Relaxed structures from a DFT study of Rh(CH2CHCH2)2 adsorbed on Rh(111) precovered with 5.7 CO per nm²

They can include metastable forms and reference structures, such as a clean host or a free molecule. Learned potentials proposed many of the starting structures, and made any amorphous part.

A slab (C15H10O9Rh101), relaxed in rev-vdW-DF2 with the first 50 atoms held:
135
Lattice="13.4753 0 0 -6.7377 11.67 0 0 0 25" pbc="T T F"
Rh 0 1.556 6
Rh 2.695 1.556 6
Rh 5.39 1.556 6
Rh 8.085 1.556 6
Rh 10.78 1.556 6
Rh -1.347 3.89 6
Rh 1.348 3.89 6
Rh 4.043 3.89 6
Rh 6.738 3.89 6
Rh 9.433 3.89 6
Rh -2.695 6.224 6
Rh 0 6.224 6
Rh 2.695 6.224 6
Rh 5.39 6.224 6
Rh 8.085 6.224 6
Rh -4.043 8.558 6
Rh -1.347 8.558 6
Rh 1.348 8.558 6
Rh 4.043 8.558 6
Rh 6.738 8.558 6
Rh -5.39 10.892 6
Rh -2.695 10.892 6
Rh 0 10.892 6
Rh 2.695 10.892 6
Rh 5.39 10.892 6
Rh 1.348 0.778 8.2
Rh 4.043 0.778 8.2
Rh 6.738 0.778 8.2
Rh 9.433 0.778 8.2
Rh 12.128 0.778 8.2
Rh 0 3.112 8.2
Rh 2.695 3.112 8.2
Rh 5.39 3.112 8.2
Rh 8.085 3.112 8.2
Rh 10.78 3.112 8.2
Rh -1.347 5.446 8.2
Rh 1.348 5.446 8.2
Rh 4.043 5.446 8.2
Rh 6.738 5.446 8.2
Rh 9.433 5.446 8.2
Rh -2.695 7.78 8.2
Rh 0 7.78 8.2
Rh 2.695 7.78 8.2
Rh 5.39 7.78 8.2
Rh 8.085 7.78 8.2
Rh -4.043 10.114 8.2
Rh -1.347 10.114 8.2
Rh 1.348 10.114 8.2
Rh 4.043 10.114 8.2
Rh 6.738 10.114 8.2
Rh 5.39 4.664 10.35
Rh 8.085 4.668 10.346
Rh 2.699 0.003 10.368
Rh 5.383 0.007 10.38
Rh 10.767 0 10.374
Rh 1.347 2.332 10.375
Rh 4.038 2.335 10.371
Rh 6.737 2.332 10.365
Rh 9.441 2.333 10.359
Rh 12.116 2.321 10.386
Rh -2.696 4.669 10.361
Rh -0.009 4.669 10.362
Rh 2.688 4.681 10.361
Rh -4.036 7.006 10.361
Rh -1.344 7 10.37
Rh 1.353 7.012 10.382
Rh 4.031 7.005 10.377
Rh 6.736 6.999 10.364
Rh -5.382 9.332 10.367
Rh -2.707 9.332 10.36
Rh -0.008 9.342 10.365
Rh 5.391 9.339 10.365
Rh 2.696 9.357 10.354
Rh -6.734 11.663 10.354
Rh 1.353 11.662 10.364
Rh -4.042 8.515 12.499
Rh 4.064 8.537 12.501
Rh 1.335 8.562 12.508
Rh 8.093 1.544 12.555
Rh 10.747 1.475 12.614
Rh -0.021 1.565 12.581
Rh 1.314 3.916 12.574
Rh 4.011 3.936 12.558
Rh 6.758 3.916 12.568
Rh 9.429 3.899 12.559
Rh 0.024 6.245 12.58
Rh 5.364 6.204 12.584
Rh 8.083 6.22 12.598
Rh -0.018 10.874 12.573
Rh 5.402 10.887 12.574
Rh 2.688 1.537 12.666
Rh 5.395 1.592 12.696
Rh -1.358 3.863 12.657
Rh -2.703 6.227 12.708
Rh -1.36 8.569 12.669
Rh 6.739 8.556 12.671
Rh -5.403 10.877 12.668
Rh -2.706 10.86 12.687
Rh 2.675 10.874 12.734
Rh 2.678 6.232 12.752
C 3.958 2.449 14.006
C 6.869 2.394 13.974
C 0.026 3.087 14.021
C 10.707 4.555 14.034
C 6.75 6.972 14.006
C -1.235 7.088 14.048
C 6.654 10.087 14.072
C -1.298 10.183 14.083
C -4.099 11.487 14.114
Rh 2.684 8.786 14.571
C 10.532 0.974 14.67
C 2.714 11.663 14.832
H 8.447 0.43 14.891
C 2.541 5.801 14.857
H 10.268 1.982 15.029
H 3.078 4.848 14.958
H 11.509 0.647 15.051
H 1.474 5.689 15.094
O 6.979 2.434 15.156
O 3.938 2.58 15.184
O 0.121 3.041 15.201
O 10.6 4.493 15.212
O 6.701 6.846 15.185
O -1.097 6.993 15.221
O 6.522 10.167 15.246
O -1.156 10.235 15.255
O -4.105 11.539 15.29
C 3.189 6.88 15.593
H 4.282 6.841 15.67
C 2.868 10.499 15.704
H 3.869 10.383 16.15
C 2.488 7.767 16.435
H 2.057 10.408 16.442
H 1.408 7.64 16.584
H 3.027 8.283 17.232

A slab (C15H10O9Rh101), relaxed in rev-vdW-DF2 with the first 50 atoms held:
135
Lattice="13.4753 0 0 -6.7377 11.67 0 0 0 25" pbc="T T F"
Rh 0 1.556 6
Rh 2.695 1.556 6
Rh 5.39 1.556 6
Rh 8.085 1.556 6
Rh 10.78 1.556 6
Rh -1.347 3.89 6
Rh 1.348 3.89 6
Rh 4.043 3.89 6
Rh 6.738 3.89 6
Rh 9.433 3.89 6
Rh -2.695 6.224 6
Rh 0 6.224 6
Rh 2.695 6.224 6
Rh 5.39 6.224 6
Rh 8.085 6.224 6
Rh -4.043 8.558 6
Rh -1.347 8.558 6
Rh 1.348 8.558 6
Rh 4.043 8.558 6
Rh 6.738 8.558 6
Rh -5.39 10.892 6
Rh -2.695 10.892 6
Rh 0 10.892 6
Rh 2.695 10.892 6
Rh 5.39 10.892 6
Rh 1.348 0.778 8.2
Rh 4.043 0.778 8.2
Rh 6.738 0.778 8.2
Rh 9.433 0.778 8.2
Rh 12.128 0.778 8.2
Rh 0 3.112 8.2
Rh 2.695 3.112 8.2
Rh 5.39 3.112 8.2
Rh 8.085 3.112 8.2
Rh 10.78 3.112 8.2
Rh -1.347 5.446 8.2
Rh 1.348 5.446 8.2
Rh 4.043 5.446 8.2
Rh 6.738 5.446 8.2
Rh 9.433 5.446 8.2
Rh -2.695 7.78 8.2
Rh 0 7.78 8.2
Rh 2.695 7.78 8.2
Rh 5.39 7.78 8.2
Rh 8.085 7.78 8.2
Rh -4.043 10.114 8.2
Rh -1.347 10.114 8.2
Rh 1.348 10.114 8.2
Rh 4.043 10.114 8.2
Rh 6.738 10.114 8.2
Rh 4.035 2.34 10.347
Rh 2.687 0 10.363
Rh 10.771 0.005 10.376
Rh 1.344 2.331 10.363
Rh 6.743 2.325 10.367
Rh 9.441 2.329 10.359
Rh 12.12 2.329 10.392
Rh -0.017 4.661 10.368
Rh 2.696 4.684 10.373
Rh 5.402 4.666 10.363
Rh 8.078 4.662 10.394
Rh 10.778 4.663 10.38
Rh -1.35 7 10.362
Rh 1.35 7.001 10.383
Rh 4.038 7.006 10.382
Rh 6.734 7 10.36
Rh 9.429 7 10.368
Rh -5.387 9.33 10.376
Rh -2.705 9.332 10.358
Rh -0.004 9.33 10.35
Rh 5.391 9.338 10.366
Rh 2.696 9.352 10.354
Rh -6.736 11.667 10.359
Rh -1.348 11.669 10.364
Rh 1.356 11.668 10.369
Rh 8.093 1.56 12.496
Rh 4.048 3.907 12.507
Rh 4.057 8.543 12.505
Rh 1.304 8.566 12.505
Rh -0.007 1.543 12.585
Rh 10.765 1.5 12.619
Rh 2.704 1.574 12.576
Rh 5.362 1.557 12.588
Rh 1.353 3.923 12.576
Rh 9.418 3.887 12.587
Rh 0.017 6.205 12.586
Rh 5.372 6.215 12.575
Rh -1.337 8.538 12.58
Rh -4.015 8.586 12.567
Rh -0.003 10.867 12.58
Rh 5.401 10.886 12.572
Rh 6.707 3.841 12.702
Rh -1.355 3.855 12.682
Rh -2.717 6.227 12.667
Rh 8.084 6.228 12.662
Rh 6.717 8.549 12.669
Rh -5.395 10.861 12.726
Rh -2.707 10.895 12.659
Rh 2.671 10.886 12.716
Rh 2.692 6.237 12.757
C 1.398 2.311 13.938
C 5.422 0.026 13.992
C 6.716 7.021 14.042
C -1.318 7.068 14
C 9.411 5.462 14.072
C -3.932 10.082 14.087
C 6.582 10.131 14.074
C 6.575 3.619 14.524
C -1.299 3.857 14.521
Rh 2.627 8.828 14.556
C 10.455 1.021 14.669
C 9.336 0.073 14.762
H 8.341 0.555 14.759
H 3.363 4.931 14.927
C 2.69 5.802 14.85
H 10.198 2.026 15.038
H 11.402 0.657 15.091
O 1.391 2.343 15.128
H 1.655 5.525 15.098
O 5.564 0.058 15.171
O 9.407 5.323 15.246
O 6.588 6.926 15.218
O -1.193 7.08 15.181
O -3.934 9.943 15.259
O 6.464 10.191 15.251
C 3.182 6.953 15.604
O 6.505 3.491 15.668
O -1.268 3.853 15.673
H 4.268 7.023 15.737
C 2.651 10.578 15.653
H 3.597 10.48 16.212
H 1.763 10.48 16.296
C 2.353 7.774 16.398
H 1.283 7.553 16.482
H 2.794 8.337 17.224

A slab (C15H10O9Rh101), relaxed in rev-vdW-DF2 with the first 50 atoms held:
135
Lattice="13.4753 0 0 -6.7377 11.67 0 0 0 25" pbc="T T F"
Rh 0 1.556 6
Rh 2.695 1.556 6
Rh 5.39 1.556 6
Rh 8.085 1.556 6
Rh 10.78 1.556 6
Rh -1.347 3.89 6
Rh 1.348 3.89 6
Rh 4.043 3.89 6
Rh 6.738 3.89 6
Rh 9.433 3.89 6
Rh -2.695 6.224 6
Rh 0 6.224 6
Rh 2.695 6.224 6
Rh 5.39 6.224 6
Rh 8.085 6.224 6
Rh -4.043 8.558 6
Rh -1.347 8.558 6
Rh 1.348 8.558 6
Rh 4.043 8.558 6
Rh 6.738 8.558 6
Rh -5.39 10.892 6
Rh -2.695 10.892 6
Rh 0 10.892 6
Rh 2.695 10.892 6
Rh 5.39 10.892 6
Rh 1.348 0.778 8.2
Rh 4.043 0.778 8.2
Rh 6.738 0.778 8.2
Rh 9.433 0.778 8.2
Rh 12.128 0.778 8.2
Rh 0 3.112 8.2
Rh 2.695 3.112 8.2
Rh 5.39 3.112 8.2
Rh 8.085 3.112 8.2
Rh 10.78 3.112 8.2
Rh -1.347 5.446 8.2
Rh 1.348 5.446 8.2
Rh 4.043 5.446 8.2
Rh 6.738 5.446 8.2
Rh 9.433 5.446 8.2
Rh -2.695 7.78 8.2
Rh 0 7.78 8.2
Rh 2.695 7.78 8.2
Rh 5.39 7.78 8.2
Rh 8.085 7.78 8.2
Rh -4.043 10.114 8.2
Rh -1.347 10.114 8.2
Rh 1.348 10.114 8.2
Rh 4.043 10.114 8.2
Rh 6.738 10.114 8.2
Rh 5.382 0.008 10.346
Rh -0.005 9.337 10.34
Rh 2.695 0.002 10.362
Rh 8.083 0.005 10.379
Rh 13.472 0 10.357
Rh -1.346 2.337 10.369
Rh 1.346 2.339 10.354
Rh 4.04 2.341 10.363
Rh 6.735 2.34 10.365
Rh 9.429 2.348 10.366
Rh -0.003 4.682 10.367
Rh 2.703 4.665 10.354
Rh 5.393 4.673 10.368
Rh 8.088 4.67 10.385
Rh 10.772 4.665 10.37
Rh -4.04 7.002 10.369
Rh -1.34 7.004 10.396
Rh 1.332 6.996 10.393
Rh 4.039 7.005 10.364
Rh 6.737 7 10.368
Rh -5.39 9.336 10.365
Rh -2.695 9.335 10.36
Rh 2.691 9.344 10.38
Rh 5.398 9.333 10.355
Rh 4.025 11.664 10.369
Rh 1.389 8.526 12.494
Rh -0.032 10.938 12.505
Rh 8.102 1.548 12.584
Rh 10.758 1.53 12.572
Rh -0.004 1.557 12.57
Rh 5.407 1.552 12.584
Rh -1.331 3.913 12.579
Rh 1.365 3.905 12.565
Rh 4.016 3.864 12.582
Rh -2.679 6.231 12.577
Rh 2.692 6.222 12.58
Rh -4.01 8.558 12.586
Rh -1.323 8.598 12.563
Rh 4.041 8.574 12.585
Rh 6.754 8.6 12.578
Rh -2.679 10.892 12.59
Rh 5.38 10.873 12.569
Rh 2.688 1.558 12.667
Rh 6.717 3.911 12.658
Rh 9.452 3.883 12.677
Rh 5.394 6.226 12.667
Rh 8.065 6.242 12.657
Rh -5.386 10.901 12.666
Rh 2.673 10.89 12.75
Rh -0.001 6.225 12.807
C 12.168 2.261 13.926
C 6.688 2.289 13.994
C 2.706 3.158 14.033
C 3.996 7.038 13.989
C -4.014 7.075 13.99
C 6.716 10.088 14.03
C 6.679 5.494 14.119
C -4.032 11.668 14.055
C 9.48 3.841 14.518
Rh 0.501 9.436 14.524
C -0.473 5.42 14.797
C 3.063 11.092 14.855
H 10.168 0.454 14.952
H 0.058 4.485 14.994
H -1.54 5.405 15.036
C 0.24 6.628 15.019
O 12.144 2.273 15.118
H 3.849 10.357 15.078
O 6.735 2.183 15.177
O 2.657 3.275 15.21
H 1.309 6.531 15.246
O -3.904 7.083 15.174
O 3.878 7.109 15.172
O 6.593 10.065 15.207
O -3.902 11.595 15.228
O 6.704 5.479 15.297
H -1.506 7.874 15.347
C -0.421 7.847 15.523
C 1.826 10.869 15.587
O 9.499 3.823 15.669
H 7.923 0.074 15.751
C 1.572 9.691 16.332
H 2.346 8.919 16.411
H -0.211 7.983 16.594
H 0.868 9.748 17.167

A slab (C15H10O9Rh101), relaxed in rev-vdW-DF2 with the first 50 atoms held:
135
Lattice="13.4753 0 0 -6.7377 11.67 0 0 0 25" pbc="T T F"
Rh 0 1.556 6
Rh 2.695 1.556 6
Rh 5.39 1.556 6
Rh 8.085 1.556 6
Rh 10.78 1.556 6
Rh -1.347 3.89 6
Rh 1.348 3.89 6
Rh 4.043 3.89 6
Rh 6.738 3.89 6
Rh 9.433 3.89 6
Rh -2.695 6.224 6
Rh 0 6.224 6
Rh 2.695 6.224 6
Rh 5.39 6.224 6
Rh 8.085 6.224 6
Rh -4.043 8.558 6
Rh -1.347 8.558 6
Rh 1.348 8.558 6
Rh 4.043 8.558 6
Rh 6.738 8.558 6
Rh -5.39 10.892 6
Rh -2.695 10.892 6
Rh 0 10.892 6
Rh 2.695 10.892 6
Rh 5.39 10.892 6
Rh 1.348 0.778 8.2
Rh 4.043 0.778 8.2
Rh 6.738 0.778 8.2
Rh 9.433 0.778 8.2
Rh 12.128 0.778 8.2
Rh 0 3.112 8.2
Rh 2.695 3.112 8.2
Rh 5.39 3.112 8.2
Rh 8.085 3.112 8.2
Rh 10.78 3.112 8.2
Rh -1.347 5.446 8.2
Rh 1.348 5.446 8.2
Rh 4.043 5.446 8.2
Rh 6.738 5.446 8.2
Rh 9.433 5.446 8.2
Rh -2.695 7.78 8.2
Rh 0 7.78 8.2
Rh 2.695 7.78 8.2
Rh 5.39 7.78 8.2
Rh 8.085 7.78 8.2
Rh -4.043 10.114 8.2
Rh -1.347 10.114 8.2
Rh 1.348 10.114 8.2
Rh 4.043 10.114 8.2
Rh 6.738 10.114 8.2
Rh 5.381 0.009 10.346
Rh -0.005 9.336 10.341
Rh 0.001 0.012 10.381
Rh 2.695 0.002 10.362
Rh 8.08 0.002 10.378
Rh -1.349 2.34 10.368
Rh 1.335 2.326 10.383
Rh 4.037 2.34 10.364
Rh 6.733 2.34 10.362
Rh 9.429 2.341 10.359
Rh -0.003 4.684 10.361
Rh 2.7 4.661 10.356
Rh 5.393 4.673 10.367
Rh 8.096 4.665 10.39
Rh 10.777 4.669 10.361
Rh -4.041 7.004 10.367
Rh -1.339 7.01 10.394
Rh 1.334 6.995 10.391
Rh 4.041 7.003 10.364
Rh 6.738 6.999 10.367
Rh -5.391 9.339 10.366
Rh -2.696 9.335 10.361
Rh 2.693 9.343 10.377
Rh 5.399 9.336 10.357
Rh 4.023 11.664 10.367
Rh 10.762 1.532 12.504
Rh -1.328 3.915 12.504
Rh 1.391 8.524 12.491
Rh -0.031 10.937 12.506
Rh 5.409 1.554 12.585
Rh 8.105 1.55 12.577
Rh 1.352 3.904 12.571
Rh 4.016 3.865 12.582
Rh -2.681 6.23 12.569
Rh 2.693 6.221 12.58
Rh -4.011 8.556 12.588
Rh -1.321 8.601 12.565
Rh 4.043 8.575 12.585
Rh 6.751 8.599 12.577
Rh -2.68 10.893 12.595
Rh 5.374 10.887 12.576
Rh -0.051 1.583 12.703
Rh 2.696 1.56 12.661
Rh 6.727 3.908 12.655
Rh 9.482 3.866 12.688
Rh 5.401 6.222 12.664
Rh 8.072 6.235 12.654
Rh -5.384 10.896 12.661
Rh -0.002 6.229 12.805
Rh 2.668 10.887 12.751
C 6.717 2.28 13.99
C 2.726 3.176 14.028
C 4.006 7.034 13.985
C -4 7.057 13.987
C 6.725 10.046 14.027
C -4.012 11.658 14.048
C 6.715 5.472 14.114
C -0.323 1.668 14.517
C 9.691 3.686 14.505
Rh 0.528 9.438 14.525
C -0.539 5.432 14.767
C 3.065 11.149 14.84
H 10.123 0.531 14.917
H -0.057 4.467 14.958
H -1.606 5.471 15.002
C 0.232 6.603 15.01
H 3.886 10.457 15.074
O 6.762 2.18 15.173
O 2.665 3.279 15.207
H 1.293 6.459 15.244
O -3.891 7.063 15.171
O 3.891 7.103 15.168
O 6.606 10.041 15.205
O -3.91 11.601 15.225
O 6.736 5.458 15.292
H -1.471 7.896 15.366
C -0.384 7.841 15.525
O 9.829 3.576 15.646
C 1.843 10.88 15.585
O -0.495 1.731 15.658
H 7.919 0.065 15.769
C 1.631 9.685 16.317
H 2.423 8.929 16.367
H -0.153 7.965 16.594
H 0.944 9.713 17.167
